Relaxed structures from a DFT study of gaseous thiophene

They can include metastable forms and fragments. An ion may have rearranged or come apart. Learned potentials proposed many of the starting structures.

The neutral form of the molecule with SMILES c1ccsc1 (4 C, 4 H and 1 S atoms, singlet), relaxed in ωB97X-D3(BJ):
9
pbc="F F F"
C 0.544 -0.824 -0.145
C -0.827 -0.466 -0.307
C -1.069 0.829 0.042
S 0.355 1.616 0.565
C 1.298 0.211 0.321
H 0.946 -1.804 -0.366
H -1.593 -1.141 -0.665
H -2.009 1.359 0.02
H 2.356 0.219 0.535

The cation of the molecule with SMILES c1ccsc1 (4 C, 4 H and 1 S atoms, charge +1, doublet), relaxed in ωB97X-D3(BJ):
9
pbc="F F F"
C 0.833 -0.55 -0.095
C -0.469 -0.866 0.192
C -1.295 0.289 0.214
S -0.446 1.729 -0.119
C 1.002 0.846 -0.293
H 1.652 -1.254 -0.168
H -0.85 -1.86 0.383
H -2.359 0.312 0.416
H 1.931 1.352 -0.531

The neutral form of the molecule with SMILES [c]1ccsc1 (4 C, 3 H and 1 S atoms, doublet), relaxed in ωB97X-D3(BJ):
8
pbc="F F F"
C -0.875 -0.826 0.058
C 0.534 -0.929 -0.001
C 1.075 0.323 -0.056
S -0.116 1.552 -0.034
C -1.407 0.409 0.053
H 1.103 -1.848 -0.003
H 2.121 0.588 -0.109
H -2.435 0.731 0.092

The cation of the molecule with SMILES [c]1ccsc1 (4 C, 3 H and 1 S atoms, charge +1, singlet), relaxed in ωB97X-D3(BJ):
8
pbc="F F F"
C -0.733 -0.623 0.043
C 0.596 -0.979 -0.011
C 1.092 0.294 -0.053
S -0.132 1.523 -0.018
C -1.502 0.416 0.06
H 1.086 -1.941 -0.017
H 2.131 0.595 -0.102
H -2.537 0.714 0.099

The anion of the molecule with SMILES [c]1ccsc1 (4 C, 3 H and 1 S atoms, charge -1, singlet), relaxed in ωB97X-D3(BJ):
8
pbc="F F F"
C -0.958 -0.932 0.061
C 0.493 -0.895 0.001
C 1.083 0.338 -0.052
S -0.095 1.582 -0.033
C -1.379 0.365 0.048
H 1.108 -1.796 -0.002
H 2.139 0.579 -0.101
H -2.391 0.758 0.079
